Relaxed structures from a DFT study of an O vacancy in amorphous InGaZnO4

They can include metastable forms and reference structures, such as a clean host or a free molecule. Learned potentials proposed many of the starting structures, and made any amorphous part.

A periodic cell (Ga24In24O95Zn24, charge +2), relaxed in r2SCAN:
167
Lattice="12.9591 0 0 0 12.9591 0 0 0 12.9591" pbc="T T T"
O 7.58 0.475 0.136
O 10.461 0.598 0.178
Zn 1.199 10.132 0.238
O 3.288 5.723 0.318
In 5.308 6.121 0.348
In 10.223 2.628 0.546
Zn 11.288 9.781 0.58
Zn 8.764 8.28 0.799
In 12.037 6.874 0.903
O 0.458 0.921 1.073
O 7.649 6.761 1.113
O 2.834 9.635 1.15
Zn 11.863 12.687 1.08
O 9.52 4.456 1.265
O 12.662 10.932 1.332
O 6.647 2.602 1.539
In 2.415 4.2 1.495
O 10.466 8.3 1.615
In 4.373 11.047 1.58
O 3.515 12.932 1.594
O 6.159 9.603 1.693
O 8.974 11.459 1.703
Ga 7.113 0.867 1.891
O 3.953 2.95 2.016
Zn 1.663 12.659 2.035
O 0.804 7.064 2.248
O 5.647 5.38 2.324
O 0.546 3.922 2.37
Ga 7.378 10.881 2.353
O 6.173 12.324 2.436
O 10.924 2.457 2.56
In 2.365 8.313 2.639
Ga 5.564 3.481 2.72
Ga 3.652 1.337 2.825
Ga 7.391 6.083 2.794
O 11.516 5.962 2.865
O 8.492 1.008 3.103
In 12.855 1.974 3.057
O 11.771 12.621 3.146
Ga 0.455 5.549 3.244
O 4.25 7.576 3.153
Zn 9.882 12.567 3.203
In 10.208 4.287 3.257
Ga 12.647 10.975 3.276
O 1.499 11.233 3.306
O 1.914 1.274 3.466
O 2.658 5.169 3.522
Zn 11.04 7.82 3.507
O 8.251 4.832 3.798
In 5.608 9.021 3.826
O 4.272 10.703 3.784
Ga 4.362 5.854 3.872
O 5.074 1.423 4.033
O 11.986 9.426 3.996
O 7.393 10.14 3.997
O 7.018 7.356 4.058
Zn 5.166 12.388 4.405
O 5.34 4.186 4.468
O 2.013 8.897 4.625
Ga 2.526 10.835 4.866
In 8.063 1.09 5.068
O 12.932 1.733 5.149
O 0.425 5.537 5.079
O 9.469 12.134 5.149
O 10.826 4 5.314
O 3.113 12.644 5.349
Ga 1.754 1.153 5.412
Zn 7.186 4.507 5.35
O 10.894 7.107 5.39
Zn 8.15 10.776 5.571
In 2.259 4.73 5.682
O 3.947 6.183 5.725
O 6.726 12.499 5.706
In 0.023 9.008 5.802
In 4.84 2.563 5.945
O 2.739 2.713 5.851
Ga 11.71 5.488 5.877
Ga 7.201 7.712 5.865
O 0.631 11.012 5.86
O 7.04 2.669 6.021
O 5.658 8.712 6.03
Zn 11.455 2.317 6.214
In 3.112 8.093 6.287
O 8.541 8.911 6.419
O 9.556 1.506 6.578
O 6.966 6.016 6.618
O 3.314 10.194 6.61
Ga 10.146 7.976 6.839
Ga 9.937 12.619 6.869
O 1.186 7.873 7.079
O 1.402 0.389 7.243
O 11.379 9.271 7.197
Ga 0.154 11.931 7.328
O 4.73 1.025 7.447
In 3.352 12.182 7.438
Ga 5.249 5.948 7.474
Ga 6.294 12.819 7.475
O 4.762 4.142 7.561
O 11.542 12.807 7.644
Zn 8.081 2.412 7.707
O 12.098 5.538 7.665
O 1.991 5.027 7.754
O 8.716 11.683 7.917
O 4.217 7.43 8.032
In 5.216 9.456 8.043
O 12.412 2.492 8.12
O 5.295 11.487 8.129
O 9.544 6.87 8.151
Zn 8.524 9.791 8.379
O 7.137 0.962 8.647
Zn 1.324 1.736 8.642
Zn 8.043 5.716 8.564
In 0.798 6.579 8.619
Ga 3.284 4.169 8.71
Ga 12.134 4.133 8.824
O 8.316 3.843 8.872
O 0.103 11.039 9.011
O 6.979 8.987 9.085
Zn 11.828 9.552 9.074
O 6.176 6.068 9.206
Zn 11.597 1.02 9.264
O 2.917 2.498 9.328
O 2.694 12.31 9.402
In 4.836 1.531 9.566
Zn 8.511 12.939 9.594
O 9.834 1.413 9.789
O 12.268 7.726 9.782
O 9.909 9.311 9.796
O 4.091 9.452 9.861
O 10.762 4.441 10.055
O 0.394 4.71 10.117
In 10.309 7.035 10.115
Ga 9.367 3.157 10.204
O 3.825 5.163 10.219
In 3.995 7.412 10.171
Ga 1.079 12.002 10.239
O 0.313 0.788 10.392
Zn 5.869 4.61 10.426
O 1.954 7.078 10.406
Zn 7.004 7.634 10.442
O 8.447 6.396 10.733
O 5.902 2.759 10.766
O 5.02 12.909 10.79
In 3.824 11.218 10.87
O 8.211 11.803 11.143
Ga 9.071 10.127 11.21
Zn 0.465 7.717 11.397
In 2.145 5.121 11.529
Ga 12.002 4.818 11.579
O 1.796 11.23 11.725
O 5.424 7.604 11.799
O 8.78 3.218 11.941
Zn 6.388 12.436 11.943
In 0.598 1.919 12.21
O 10.743 6.193 12.177
O 7.973 9.012 12.182
O 11.872 3.121 12.281
O 6.543 4.826 12.321
O 10.308 10.865 12.343
Zn 6.802 2.801 12.473
O 2.045 3.292 12.537
O 0.348 5.851 12.494
O 5.157 10.947 12.537
In 8.625 5.364 12.585
Zn 6.052 9.252 12.676
O 12.8 8.681 12.851
Ga 9.146 12.312 12.912

A periodic cell (Ga24In24O95Zn24, charge +2), relaxed in HSE06:
167
Lattice="12.9591 0 0 0 12.9591 0 0 0 12.9591" pbc="T T T"
O 7.553 0.479 0.14
O 10.437 0.605 0.212
Zn 1.207 10.124 0.23
O 3.298 5.694 0.291
In 5.306 6.098 0.318
In 10.245 2.634 0.545
Zn 11.313 9.782 0.563
Zn 8.786 8.266 0.795
In 12.059 6.877 0.897
O 0.45 0.933 1.084
O 7.675 6.75 1.107
Zn 11.857 12.698 1.103
O 2.821 9.644 1.184
O 9.535 4.451 1.25
O 12.675 10.935 1.328
O 6.642 2.606 1.547
In 2.429 4.192 1.472
O 10.494 8.296 1.602
In 4.358 11.05 1.584
O 3.504 12.927 1.617
O 6.123 9.621 1.704
O 8.931 11.467 1.707
Ga 7.112 0.875 1.898
O 3.953 2.949 2.012
Zn 1.653 12.672 2.068
O 5.639 5.401 2.302
O 0.816 7.076 2.252
O 0.574 3.928 2.351
Ga 7.342 10.892 2.359
O 6.158 12.342 2.44
O 10.95 2.486 2.553
Ga 5.556 3.508 2.699
In 2.362 8.326 2.663
Ga 3.654 1.343 2.83
O 11.54 5.956 2.847
Ga 7.38 6.1 2.786
O 8.477 1.008 3.124
In 12.871 2.011 3.058
O 11.741 12.586 3.144
In 10.211 4.302 3.242
Ga 0.484 5.548 3.232
O 4.237 7.588 3.174
Zn 9.854 12.546 3.215
Ga 12.637 10.962 3.266
O 1.478 11.247 3.337
O 1.917 1.291 3.469
O 2.657 5.166 3.508
Zn 11.068 7.811 3.504
O 8.261 4.859 3.781
In 5.589 9.03 3.839
O 4.263 10.708 3.789
Ga 4.347 5.863 3.872
O 7.008 7.371 4.048
O 12.006 9.416 4.014
O 7.361 10.153 4.001
O 5.051 1.422 4.053
O 5.339 4.199 4.445
Zn 5.169 12.39 4.408
O 2.017 8.902 4.64
Ga 2.523 10.837 4.877
In 8.051 1.085 5.077
O 12.938 1.734 5.135
O 0.434 5.512 5.064
O 9.46 12.118 5.16
O 10.833 3.998 5.293
Zn 7.185 4.508 5.325
Ga 1.759 1.163 5.415
O 10.883 7.078 5.384
O 3.098 12.643 5.367
Zn 8.165 10.75 5.563
In 2.266 4.739 5.682
O 3.922 6.195 5.716
O 6.723 12.516 5.716
O 2.746 2.729 5.841
In 0.038 9.027 5.82
In 4.838 2.567 5.941
Ga 11.722 5.475 5.862
Ga 7.199 7.712 5.853
O 0.648 11.005 5.905
O 7.031 2.674 6.01
O 5.667 8.715 6.037
Zn 11.454 2.31 6.201
In 3.111 8.095 6.3
O 8.552 8.889 6.413
O 9.543 1.494 6.566
O 6.968 6.02 6.603
O 3.319 10.185 6.614
Ga 10.155 7.95 6.833
Ga 9.93 12.615 6.87
O 1.189 7.865 7.076
O 1.405 0.402 7.249
O 11.385 9.241 7.197
Ga 0.155 11.953 7.341
In 3.346 12.174 7.437
O 4.724 1.038 7.46
O 4.756 4.159 7.545
Ga 5.276 5.951 7.489
Ga 6.272 12.832 7.475
O 11.543 12.829 7.618
Zn 8.065 2.403 7.704
O 1.991 5.032 7.749
O 12.106 5.526 7.651
O 8.75 11.662 7.933
O 4.239 7.428 8.035
In 5.225 9.458 8.045
O 12.414 2.499 8.128
O 5.283 11.485 8.101
O 9.555 6.88 8.173
Zn 8.537 9.77 8.384
O 7.146 0.943 8.639
Zn 1.324 1.746 8.649
Zn 8.073 5.695 8.565
In 0.791 6.576 8.607
Ga 3.288 4.181 8.697
Ga 12.135 4.139 8.825
O 8.347 3.826 8.867
O 0.069 11.068 9.024
O 6.976 8.987 9.084
Zn 11.82 9.554 9.07
O 6.208 6.047 9.2
Zn 11.604 1.019 9.258
O 2.923 2.513 9.319
O 2.684 12.284 9.39
In 4.811 1.525 9.58
Zn 8.522 12.924 9.587
O 9.845 1.397 9.804
O 12.261 7.72 9.772
O 9.906 9.314 9.828
O 4.103 9.451 9.858
O 10.774 4.419 10.061
O 0.394 4.722 10.113
In 10.305 7.059 10.133
Ga 9.383 3.14 10.206
O 3.824 5.174 10.208
In 3.979 7.423 10.165
Ga 1.077 12.005 10.242
O 0.323 0.791 10.413
Zn 5.862 4.598 10.428
O 1.954 7.071 10.387
Zn 6.999 7.618 10.431
O 5.888 2.747 10.762
O 8.462 6.409 10.757
O 4.998 12.899 10.782
In 3.814 11.208 10.863
Ga 9.062 10.137 11.234
O 8.206 11.807 11.158
Zn 0.453 7.691 11.383
In 2.144 5.115 11.514
Ga 12.005 4.819 11.576
O 1.802 11.213 11.709
O 5.409 7.594 11.793
O 8.793 3.216 11.939
Zn 6.37 12.423 11.94
In 0.597 1.92 12.224
O 10.762 6.197 12.168
O 7.969 9.026 12.204
O 11.885 3.125 12.286
O 6.554 4.818 12.316
O 10.291 10.873 12.367
Zn 6.818 2.788 12.462
O 2.04 3.291 12.518
O 0.357 5.848 12.488
O 5.132 10.94 12.537
In 8.633 5.352 12.583
Zn 6.045 9.249 12.685
O 12.814 8.674 12.838
Ga 9.128 12.322 12.926

A periodic cell (Ga24In24O95Zn24, charge +2), relaxed in r2SCAN:
167
Lattice="12.9591 0 0 0 12.9591 0 0 0 12.9591" pbc="T T T"
O 7.604 0.483 0.115
O 10.494 0.621 0.127
Zn 1.155 10.124 0.231
O 3.306 5.738 0.315
In 5.339 6.111 0.338
In 10.237 2.642 0.524
Zn 11.208 9.769 0.629
In 11.975 6.894 0.883
Zn 8.473 8.434 0.987
O 0.451 0.943 1.057
O 7.627 6.694 1.083
O 2.824 9.647 1.127
Zn 11.868 12.692 1.056
O 9.551 4.472 1.244
O 12.623 10.925 1.324
O 6.622 2.596 1.511
In 2.408 4.224 1.487
O 3.482 0.037 1.563
O 10.329 8.31 1.615
O 6.655 9.413 1.608
In 4.302 11.118 1.567
O 9.056 11.536 1.717
Ga 7.097 0.865 1.861
O 3.937 2.974 2.038
Zn 1.638 12.697 2.037
O 0.791 7.086 2.215
O 5.643 5.374 2.332
O 6.164 12.278 2.332
O 0.539 3.935 2.373
Ga 7.47 10.923 2.352
O 10.902 2.443 2.559
In 2.387 8.294 2.607
Ga 5.566 3.477 2.717
Ga 3.64 1.361 2.835
O 11.499 5.989 2.847
Ga 7.401 6.061 2.782
O 8.449 1.016 3.1
In 12.842 1.987 3.058
O 4.299 7.599 3.111
O 11.815 12.661 3.138
In 10.209 4.294 3.241
Ga 0.434 5.579 3.218
Zn 9.924 12.663 3.204
Ga 12.649 10.988 3.261
O 1.507 11.241 3.274
O 1.901 1.281 3.469
O 2.66 5.212 3.495
Zn 10.982 7.857 3.475
O 4.314 10.687 3.7
O 8.239 4.795 3.784
Ga 4.372 5.863 3.846
In 5.683 9.019 3.779
O 5.084 1.402 4.014
O 7.116 7.385 4.028
O 11.978 9.441 3.973
O 7.349 10.263 4.028
Zn 5.189 12.367 4.389
O 5.339 4.173 4.467
O 2.024 8.9 4.588
Ga 2.511 10.834 4.847
In 8.063 1.108 5.071
O 0.434 5.558 5.054
O 9.485 12.175 5.136
O 12.93 1.753 5.153
O 10.836 4.026 5.295
O 3.126 12.631 5.32
Ga 1.751 1.159 5.407
Zn 7.181 4.506 5.35
O 10.926 7.141 5.372
Zn 8.176 10.809 5.601
In 2.265 4.742 5.656
O 3.957 6.193 5.693
O 6.724 12.527 5.703
O 2.744 2.719 5.828
In 0.019 8.993 5.769
O 0.637 11.004 5.835
In 4.842 2.56 5.943
Ga 11.723 5.511 5.861
Ga 7.223 7.716 5.854
O 7.035 2.674 6.031
O 5.672 8.707 5.989
Zn 11.453 2.346 6.209
In 3.125 8.099 6.253
O 8.561 8.925 6.393
O 9.562 1.532 6.58
O 6.97 6.023 6.602
O 3.33 10.198 6.566
Ga 10.161 7.991 6.827
Ga 9.953 12.648 6.86
O 1.2 7.879 7.052
O 1.417 0.379 7.224
O 11.396 9.287 7.182
Ga 0.161 11.922 7.309
O 4.723 1.02 7.448
In 3.362 12.172 7.42
O 4.76 4.15 7.543
Ga 5.258 5.954 7.464
Ga 6.294 12.824 7.471
O 12.12 5.551 7.647
O 11.556 12.805 7.643
Zn 8.069 2.417 7.719
O 2 5.034 7.732
O 8.717 11.689 7.876
O 4.22 7.442 8.005
In 5.242 9.444 8.02
O 12.424 2.498 8.111
O 9.559 6.874 8.127
O 5.303 11.477 8.109
Zn 8.545 9.798 8.366
Zn 1.322 1.738 8.619
Zn 8.047 5.735 8.588
In 0.821 6.597 8.608
O 7.134 0.956 8.651
Ga 3.284 4.167 8.695
Ga 12.154 4.147 8.807
O 8.306 3.851 8.876
O 7.006 8.955 9.031
O 0.133 11.039 8.992
Zn 11.848 9.559 9.059
O 6.16 6.079 9.198
Zn 11.606 1.027 9.259
O 2.913 2.494 9.312
O 2.72 12.304 9.397
In 4.811 1.5 9.579
Zn 8.517 12.938 9.584
O 9.838 1.416 9.769
O 12.285 7.734 9.768
O 9.933 9.328 9.772
O 4.144 9.446 9.863
O 10.78 4.434 10.033
O 0.411 4.731 10.103
In 10.319 7.055 10.095
Ga 9.379 3.166 10.191
O 3.819 5.159 10.205
In 4.028 7.398 10.154
Ga 1.098 12.005 10.226
O 0.327 0.789 10.38
Zn 5.873 4.599 10.399
O 1.971 7.105 10.404
Zn 7.05 7.67 10.468
O 8.461 6.366 10.675
O 5.883 2.747 10.753
O 5.018 12.88 10.817
In 3.827 11.191 10.879
O 8.214 11.795 11.126
Ga 9.084 10.115 11.203
Zn 0.465 7.723 11.402
In 2.151 5.149 11.529
Ga 12.014 4.832 11.559
O 1.797 11.214 11.717
O 5.431 7.601 11.795
O 8.792 3.227 11.929
Zn 6.409 12.422 11.945
O 10.745 6.194 12.143
O 7.98 8.946 12.074
In 0.61 1.935 12.194
O 11.888 3.138 12.267
O 6.555 4.82 12.284
O 10.302 10.87 12.339
Zn 6.816 2.811 12.444
O 2.05 3.313 12.53
O 0.345 5.873 12.491
In 8.642 5.394 12.566
Zn 6.079 9.256 12.636
O 5.163 10.93 12.601
O 12.74 8.69 12.839
Ga 9.175 12.334 12.89

A periodic cell (Ga24In24O95Zn24, charge +2), relaxed in HSE06:
167
Lattice="12.9591 0 0 0 12.9591 0 0 0 12.9591" pbc="T T T"
O 7.579 0.483 0.12
O 10.47 0.625 0.16
Zn 1.159 10.118 0.224
O 3.321 5.709 0.288
In 5.341 6.093 0.316
In 10.258 2.649 0.523
Zn 11.226 9.764 0.611
In 11.995 6.896 0.878
Zn 8.48 8.43 0.981
O 0.443 0.954 1.066
O 7.644 6.686 1.077
Zn 11.862 12.701 1.078
O 9.559 4.464 1.232
O 2.812 9.659 1.158
O 12.63 10.925 1.32
O 6.618 2.597 1.524
In 2.423 4.219 1.466
O 3.469 0.038 1.58
O 10.347 8.305 1.605
O 6.653 9.408 1.612
In 4.283 11.128 1.57
O 9.017 11.544 1.723
Ga 7.097 0.869 1.87
O 3.938 2.974 2.031
Zn 1.627 12.714 2.069
O 0.806 7.097 2.219
O 5.636 5.394 2.317
O 6.15 12.289 2.332
O 0.568 3.941 2.354
Ga 7.437 10.923 2.354
O 10.929 2.475 2.55
In 2.383 8.312 2.63
Ga 5.558 3.5 2.701
Ga 3.641 1.369 2.837
O 11.524 5.984 2.826
Ga 7.39 6.079 2.777
O 8.436 1.014 3.121
In 12.856 2.022 3.058
O 4.286 7.612 3.126
O 11.79 12.633 3.136
In 10.213 4.311 3.226
Ga 0.464 5.579 3.206
Zn 9.899 12.638 3.216
Ga 12.639 10.976 3.251
O 1.488 11.253 3.3
O 1.905 1.301 3.471
O 2.66 5.205 3.482
Zn 11.005 7.849 3.471
O 4.31 10.691 3.693
O 8.252 4.827 3.771
Ga 4.356 5.875 3.843
In 5.664 9.025 3.795
O 5.062 1.401 4.031
O 7.098 7.396 4.023
O 11.998 9.431 3.988
O 7.313 10.277 4.033
O 5.337 4.185 4.449
Zn 5.194 12.366 4.385
O 2.027 8.908 4.602
Ga 2.498 10.839 4.862
O 0.443 5.533 5.039
In 8.053 1.104 5.081
O 12.937 1.751 5.138
O 9.478 12.159 5.146
O 10.845 4.022 5.274
Zn 7.18 4.509 5.328
O 3.11 12.63 5.334
Ga 1.757 1.17 5.409
O 10.908 7.108 5.364
Zn 8.188 10.784 5.59
In 2.273 4.753 5.656
O 3.929 6.208 5.681
O 6.721 12.543 5.711
O 2.751 2.735 5.82
Ga 11.736 5.498 5.845
Ga 7.218 7.716 5.847
In 0.033 9.012 5.785
In 4.841 2.565 5.938
O 0.646 11.002 5.872
O 7.028 2.677 6.021
O 5.678 8.714 5.999
Zn 11.455 2.342 6.196
In 3.125 8.103 6.268
O 8.57 8.902 6.389
O 9.552 1.52 6.567
O 6.968 6.027 6.59
O 3.324 10.194 6.569
Ga 10.169 7.962 6.819
Ga 9.948 12.643 6.859
O 1.202 7.872 7.048
O 1.419 0.392 7.229
O 11.402 9.253 7.18
Ga 0.163 11.944 7.32
In 3.357 12.167 7.418
O 4.717 1.033 7.461
O 4.754 4.167 7.528
Ga 5.285 5.956 7.486
Ga 6.273 12.836 7.469
O 12.126 5.54 7.633
O 11.557 12.824 7.62
Zn 8.057 2.411 7.714
O 1.998 5.037 7.728
O 8.75 11.669 7.89
O 4.242 7.441 8.009
In 5.254 9.446 8.027
O 12.427 2.506 8.117
O 5.292 11.473 8.076
O 9.568 6.886 8.15
Zn 8.561 9.776 8.367
O 7.145 0.939 8.64
Zn 1.325 1.746 8.626
Zn 8.076 5.717 8.605
In 0.816 6.593 8.597
Ga 3.287 4.178 8.683
Ga 12.157 4.153 8.806
O 8.338 3.834 8.872
O 7.006 8.96 9.036
O 0.104 11.065 9.003
Zn 11.845 9.558 9.053
O 6.19 6.061 9.199
Zn 11.614 1.028 9.252
O 2.922 2.508 9.304
O 2.711 12.28 9.384
In 4.791 1.497 9.592
Zn 8.528 12.924 9.576
O 9.849 1.401 9.785
O 12.281 7.727 9.759
O 9.934 9.331 9.8
O 4.153 9.445 9.863
O 10.794 4.41 10.039
O 0.411 4.742 10.098
In 10.318 7.079 10.113
Ga 9.395 3.149 10.195
O 3.818 5.17 10.193
In 4.013 7.408 10.15
Ga 1.097 12.008 10.228
O 0.339 0.792 10.399
Zn 5.862 4.592 10.408
O 1.971 7.098 10.387
Zn 7.051 7.665 10.471
O 8.478 6.373 10.695
O 5.87 2.736 10.752
O 5.003 12.866 10.802
In 3.817 11.183 10.873
O 8.208 11.8 11.138
Ga 9.071 10.124 11.217
Zn 0.454 7.697 11.389
In 2.152 5.144 11.515
Ga 12.02 4.83 11.556
O 1.803 11.2 11.701
O 5.415 7.592 11.791
O 8.805 3.225 11.928
Zn 6.391 12.41 11.944
O 10.764 6.195 12.137
O 7.967 8.954 12.076
In 0.611 1.936 12.208
O 11.902 3.14 12.271
O 6.567 4.815 12.283
Zn 6.83 2.802 12.439
O 10.277 10.873 12.361
O 2.045 3.314 12.513
O 0.354 5.87 12.485
In 8.652 5.385 12.567
Zn 6.068 9.251 12.649
O 5.138 10.924 12.608
O 12.751 8.68 12.83
Ga 9.157 12.342 12.905

A periodic cell (Ga24In24O95Zn24, charge +2), relaxed in r2SCAN:
167
Lattice="12.9591 0 0 0 12.9591 0 0 0 12.9591" pbc="T T T"
O 7.573 0.417 0.21
Zn 1.175 10.131 0.263
O 3.279 5.761 0.355
In 5.291 6.18 0.385
Zn 11.268 9.787 0.543
In 10.188 2.615 0.561
O 10.267 0.506 0.661
In 12.023 6.897 0.928
Zn 8.706 8.634 0.929
Zn 11.934 12.656 1.047
O 0.468 0.933 1.073
O 7.774 6.91 1.179
O 2.789 9.639 1.189
O 9.553 4.438 1.315
O 8.713 10.821 1.291
O 12.624 10.908 1.385
In 2.427 4.232 1.53
O 6.664 2.634 1.561
O 10.504 8.322 1.628
In 4.316 11.046 1.607
O 3.506 12.955 1.616
O 6.003 9.576 1.752
Ga 7.05 0.884 1.916
O 3.98 2.985 2.026
Zn 1.665 12.682 2.099
O 5.683 5.443 2.344
O 0.779 7.095 2.299
Ga 7.267 10.864 2.347
O 0.53 3.946 2.374
O 6.138 12.337 2.463
O 10.897 2.401 2.672
Ga 5.585 3.543 2.731
In 2.346 8.334 2.691
Ga 3.68 1.368 2.835
Ga 7.42 6.184 2.818
O 11.516 5.97 2.908
Zn 10.2 0.496 3.098
In 12.925 2.02 3.087
O 8.405 0.999 3.161
O 4.217 7.591 3.226
O 11.901 12.733 3.186
In 10.201 4.322 3.31
Ga 0.454 5.566 3.278
Ga 12.613 11.012 3.326
O 1.472 11.251 3.35
O 1.946 1.306 3.495
O 2.656 5.172 3.543
Zn 11.07 7.853 3.516
O 8.257 4.909 3.825
O 4.232 10.728 3.83
Ga 4.357 5.87 3.915
In 5.565 9.049 3.901
O 5.085 1.44 4.048
O 7.349 10.2 4.017
O 7.009 7.413 4.104
O 11.921 9.495 4.071
O 5.347 4.216 4.482
Zn 5.142 12.399 4.466
O 1.985 8.919 4.674
Ga 2.504 10.858 4.915
O 0.442 5.513 5.11
In 8.049 0.995 5.157
O 0.001 1.803 5.186
O 9.528 12.194 5.231
O 10.829 4.013 5.348
Zn 8.556 10.598 5.347
Zn 7.196 4.523 5.367
O 10.977 7.135 5.428
O 3.102 12.667 5.395
Ga 1.769 1.178 5.458
In 2.272 4.731 5.729
O 3.93 6.19 5.762
In 0.005 9.027 5.844
O 6.642 12.553 5.768
O 2.769 2.725 5.883
Ga 11.734 5.49 5.916
Ga 7.195 7.727 5.915
O 0.637 11.027 5.917
In 4.868 2.563 5.973
O 7.056 2.682 6.028
O 5.644 8.711 6.077
Zn 11.462 2.324 6.268
In 3.102 8.108 6.324
O 8.6 8.896 6.391
O 9.558 1.531 6.646
O 6.963 6.026 6.652
O 3.326 10.213 6.652
Ga 10.181 7.954 6.884
Ga 9.931 12.638 6.968
O 1.177 7.883 7.109
O 11.366 9.296 7.236
O 1.406 0.414 7.286
Ga 0.158 11.954 7.38
O 4.722 1.051 7.508
Ga 5.251 5.965 7.517
In 3.356 12.208 7.486
Ga 6.287 12.829 7.542
O 4.769 4.156 7.596
Zn 8.063 2.445 7.729
O 12.118 5.537 7.706
O 11.561 12.853 7.689
O 1.993 5.024 7.804
O 4.2 7.44 8.063
In 5.21 9.482 8.067
O 8.76 11.733 8.073
O 12.421 2.504 8.164
O 9.564 6.836 8.165
O 5.281 11.515 8.231
Zn 8.518 9.841 8.374
Zn 8.03 5.738 8.622
In 0.813 6.59 8.649
O 7.13 0.995 8.703
Zn 1.338 1.75 8.691
Ga 3.3 4.179 8.755
O 8.313 3.857 8.914
Ga 12.148 4.141 8.874
O 7.002 8.941 9.013
Zn 11.817 9.563 9.116
O 0.091 11.048 9.055
O 6.166 6.107 9.248
Zn 11.592 1.048 9.308
O 2.924 2.515 9.391
O 2.673 12.308 9.44
In 4.867 1.573 9.616
Zn 8.514 0.025 9.673
O 12.272 7.72 9.806
O 9.909 9.292 9.791
O 9.854 1.432 9.922
O 4.112 9.465 9.902
O 10.775 4.443 10.104
In 10.318 7.021 10.137
O 0.403 4.68 10.187
In 4.019 7.422 10.199
Ga 9.356 3.189 10.254
O 3.836 5.177 10.265
Ga 1.066 12.003 10.286
O 0.314 0.8 10.435
O 1.964 7.085 10.433
Zn 5.892 4.667 10.486
Zn 7.065 7.708 10.502
O 8.458 6.379 10.744
O 5.911 2.818 10.826
O 4.983 0.006 10.867
In 3.824 11.239 10.895
Ga 9.097 10.138 11.198
O 8.192 11.799 11.186
Zn 0.471 7.714 11.419
Ga 12.003 4.796 11.639
In 2.15 5.143 11.563
O 5.427 7.633 11.832
O 1.788 11.251 11.777
O 8.778 3.253 11.998
Zn 6.364 12.451 11.987
O 7.958 8.986 12.083
In 0.65 1.941 12.219
O 10.751 6.179 12.214
O 10.415 10.935 12.236
O 11.864 3.079 12.34
O 6.577 4.905 12.394
Zn 6.805 2.89 12.523
O 0.346 5.843 12.547
O 2.07 3.317 12.58
O 5.14 10.96 12.57
In 8.656 5.473 12.675
Zn 6.065 9.285 12.707
O 12.799 8.69 12.853
Ga 9.085 12.187 12.958
